Relaxed crystal structures

Hf2TiN (C2221), relaxed in r2SCAN:
{"group": "C222_1", "cell": {"a": 5.544, "b": 9.224, "c": 5.069}, "sites": [["Ti", "4a", 0.3655, 0, 0], ["Hf", "8c", 0.8296, 0.1692, -0.0056], ["N", "4b", 0, 0.335, 0.25]]}
